Relaxed structures: Fm-3m ZrC(100) on Cmce Ga(111)

10 cells of ZrC(100) on 4 of Ga(111), with [011] along [10-1]; the film is strained by −1.4% and −4.9% in the plane and +1.2% along its normal. The learned potential PET-MAD placed the film on the substrate, for up to three pairs of terminations. DFT then relaxed up to 6 Å on each side of the interface, with the rest of the substrate held and the rest of the film rigid, and the same atoms of each slab alone.

The interface (50 C, 64 Ga and 50 Zr atoms), relaxed in r2SCAN+rVV10:
164
Lattice="2.2695 5.9058 0 -15.2971 5.9058 0 0 0 34.56" pbc="T T F"
Ga -8.788 4.574 6.666
Ga -4.397 4.574 6.666
Ga -0.005 4.574 6.666
Ga -10.911 10.48 6.666
Ga -5.362 2.124 6.884
Ga -0.971 2.124 6.884
Ga -11.876 8.03 6.884
Ga -7.485 8.03 6.884
Ga -14.106 6.869 7.033
Ga -9.714 6.869 7.033
Ga -5.322 6.869 7.033
Ga -0.931 6.869 7.033
Ga -6.643 4.241 7.79
Ga -2.251 4.241 7.79
Ga -13.156 10.147 7.79
Ga -8.765 10.147 7.79
Ga -2.09 2.044 9.353
Ga -12.996 7.95 9.353
Ga -8.604 7.95 9.353
Ga -4.212 7.95 9.353
Ga -14.11 5.589 9.62
Ga -9.719 5.589 9.62
Ga -5.327 5.59 9.62
Ga -0.935 5.59 9.62
Ga -7.682 4.309 10.228
Ga -3.29 4.309 10.228
Ga 1.102 4.309 10.228
Ga -9.804 10.215 10.228
Ga -4.386 1.872 10.667
Ga 0.005 1.872 10.667
Ga -10.9 7.777 10.667
Ga -6.509 7.777 10.667
Ga -10.846 5.537 12.085
Ga -6.148 5.477 12.201
Ga -12.964 11.387 12.172
Ga -1.948 5.605 12.263
Ga -3.135 3.193 12.707
Ga -9.614 9.082 12.669
Ga 1.147 3.131 12.774
Ga -7.53 3.001 12.915
Ga -8.614 5.325 12.944
Ga -1.144 1.736 13.043
Ga -7.622 7.69 12.991
Ga -11.994 7.847 13.005
Ga -13.145 5.481 13.47
Ga -3.038 7.826 13.47
Ga 0.073 5.288 13.739
Ga -4.16 5.444 13.778
Ga -10.775 9.38 15.064
Ga 0.284 2.075 15.154
Ga -2.872 3.281 15.245
Ga -8.627 5.466 15.331
Ga -7.029 8.389 15.293
Ga -11.917 6.815 15.396
Ga -1.765 0.931 16.298
Ga -4.981 2.173 16.347
Ga -0.517 4.312 16.279
Ga -10.845 4.53 16.322
Ga -14.293 5.716 16.288
Ga -7.3 3.473 16.414
Ga -3.699 5.577 16.359
Ga -6.353 6.201 16.425
Ga -9.501 7.628 16.386
Ga -12.996 9.07 16.373
C -1.682 1.126 18.401
Zr -2.65 3.193 18.447
C -0.548 4.079 18.377
C -10.835 4.652 18.381
C -13.92 5.842 18.366
Zr -11.824 6.73 18.45
C -9.702 7.613 18.409
C -12.785 8.797 18.416
Zr 0.399 2.012 18.484
C -4.717 2.302 18.469
C -7.769 3.47 18.48
C -3.591 5.245 18.459
Zr -8.719 5.532 18.509
Zr -1.512 6.146 18.513
C -6.635 6.426 18.489
Zr -7.57 8.484 18.513
Zr -10.677 9.682 18.501
Zr -5.661 4.356 18.576
Zr 1.544 4.964 18.559
Zr -4.544 7.317 18.583
C -11.809 6.729 20.749
Zr -1.669 1.125 20.844
C 0.427 2.005 20.756
C -2.623 3.186 20.765
Zr -0.539 4.071 20.846
C -5.681 4.365 20.823
Zr -10.846 4.663 20.834
C 1.562 4.959 20.793
C -8.753 5.549 20.777
Zr -13.903 5.847 20.84
C -1.489 6.137 20.78
C -4.548 7.317 20.818
Zr -9.71 7.613 20.832
C -7.617 8.503 20.783
Zr -12.774 8.792 20.833
C -10.673 9.683 20.752
Zr -4.714 2.298 20.856
Zr -7.782 3.484 20.857
Zr -3.582 5.25 20.857
Zr -6.65 6.43 20.858
C -1.665 1.118 23.202
Zr 0.432 2.004 23.202
C -4.725 2.3 23.202
Zr -2.628 3.185 23.202
C -7.784 3.481 23.202
C -0.531 4.071 23.202
Zr -5.687 4.367 23.202
C -10.844 4.662 23.202
Zr 1.566 4.957 23.202
C -3.59 5.253 23.202
Zr -8.747 5.548 23.202
C -13.903 5.843 23.202
Zr -1.493 6.138 23.202
C -6.65 6.434 23.202
Zr -11.806 6.729 23.202
Zr -4.553 7.319 23.202
C -9.709 7.615 23.202
Zr -7.612 8.501 23.202
C -12.768 8.796 23.202
Zr -10.671 9.682 23.202
Zr -1.667 1.12 25.546
Zr -4.727 2.301 25.546
Zr -7.786 3.482 25.546
Zr -0.532 4.072 25.546
Zr -10.845 4.663 25.546
Zr -3.592 5.254 25.546
Zr -13.905 5.844 25.546
Zr -6.651 6.435 25.546
Zr -9.711 7.616 25.546
Zr -12.77 8.797 25.546
C 0.428 2.004 25.593
C -2.631 3.185 25.593
C -5.69 4.367 25.593
C 1.563 4.957 25.593
C -8.75 5.548 25.593
C -1.496 6.138 25.593
C -11.809 6.729 25.593
C -4.556 7.319 25.593
C -7.615 8.501 25.593
C -10.675 9.682 25.593
Zr 0.429 2.004 27.878
Zr -2.631 3.185 27.878
Zr -5.69 4.366 27.878
Zr 1.563 4.957 27.878
Zr -8.75 5.547 27.878
Zr -1.496 6.138 27.878
Zr -11.809 6.729 27.878
Zr -4.556 7.319 27.878
Zr -7.615 8.5 27.878
Zr -10.674 9.681 27.878
C -1.667 1.118 27.963
C -4.726 2.299 27.963
C -7.786 3.48 27.963
C -0.532 4.071 27.963
C -10.845 4.662 27.963
C -3.591 5.252 27.963
C -13.904 5.843 27.963
C -6.651 6.433 27.963
C -9.71 7.614 27.963
C -12.77 8.796 27.963

The strained slab of Fm-3m ZrC(100) alone (50 C and 50 Zr atoms), relaxed in r2SCAN+rVV10:
100
Lattice="2.2695 5.9058 0 -15.2971 5.9058 0 0 0 23.04" pbc="T T F"
C -1.66 1.148 6.747
C -4.719 2.329 6.747
C -7.779 3.51 6.747
C -0.525 4.101 6.748
C -10.838 4.691 6.748
C -3.584 5.282 6.748
C -13.897 5.872 6.747
C -6.644 6.463 6.748
C -9.703 7.644 6.747
C -12.763 8.825 6.748
Zr 0.437 2.034 6.824
Zr -2.623 3.215 6.824
Zr -5.682 4.396 6.824
Zr 1.572 4.987 6.824
Zr -8.741 5.577 6.824
Zr -1.488 6.168 6.824
Zr -11.801 6.758 6.824
Zr -4.547 7.349 6.824
Zr -7.607 8.53 6.824
Zr -10.666 9.711 6.824
C 0.437 2.034 9.115
C -2.622 3.215 9.115
C -5.682 4.396 9.114
C 1.572 4.987 9.114
C -8.741 5.577 9.114
C -1.487 6.168 9.114
C -11.8 6.758 9.115
C -4.547 7.349 9.114
C -7.606 8.53 9.115
C -10.666 9.711 9.114
Zr -1.66 1.148 9.154
Zr -4.719 2.329 9.154
Zr -7.779 3.51 9.154
Zr -0.525 4.101 9.154
Zr -10.838 4.692 9.154
Zr -3.584 5.282 9.154
Zr -13.898 5.873 9.154
Zr -6.644 6.463 9.154
Zr -9.703 7.644 9.154
Zr -12.763 8.826 9.154
C -1.66 1.148 11.521
Zr 0.437 2.034 11.521
C -4.72 2.329 11.521
Zr -2.623 3.215 11.521
C -7.779 3.511 11.521
C -0.526 4.101 11.521
Zr -5.682 4.396 11.521
C -10.838 4.692 11.521
Zr 1.572 4.987 11.521
C -3.585 5.282 11.521
Zr -8.741 5.578 11.521
C -13.898 5.873 11.521
Zr -1.488 6.168 11.521
C -6.644 6.463 11.521
Zr -11.801 6.759 11.521
Zr -4.547 7.349 11.521
C -9.704 7.645 11.521
Zr -7.607 8.53 11.521
C -12.763 8.826 11.521
Zr -10.666 9.712 11.521
Zr -1.662 1.149 13.865
C 0.434 2.034 13.912
Zr -4.721 2.331 13.865
C -2.626 3.215 13.912
Zr -7.781 3.512 13.865
Zr -0.527 4.102 13.865
C -5.685 4.396 13.912
Zr -10.84 4.693 13.865
C 1.568 4.987 13.912
Zr -3.587 5.284 13.865
C -8.745 5.578 13.912
Zr -13.9 5.874 13.865
C -1.491 6.168 13.912
Zr -6.646 6.465 13.865
C -11.804 6.759 13.912
C -4.551 7.349 13.912
Zr -9.706 7.646 13.865
C -7.61 8.53 13.912
Zr -12.765 8.827 13.865
C -10.669 9.712 13.912
Zr 0.434 2.034 16.197
Zr -2.626 3.215 16.197
Zr -5.685 4.396 16.197
Zr 1.568 4.987 16.197
Zr -8.745 5.577 16.197
Zr -1.491 6.168 16.197
Zr -11.804 6.758 16.197
Zr -4.55 7.349 16.197
Zr -7.61 8.53 16.197
Zr -10.669 9.711 16.197
C -1.662 1.148 16.282
C -4.721 2.329 16.282
C -7.78 3.51 16.282
C -0.527 4.101 16.282
C -10.84 4.691 16.282
C -3.586 5.282 16.282
C -13.899 5.873 16.282
C -6.646 6.463 16.282
C -9.705 7.644 16.282
C -12.764 8.825 16.282
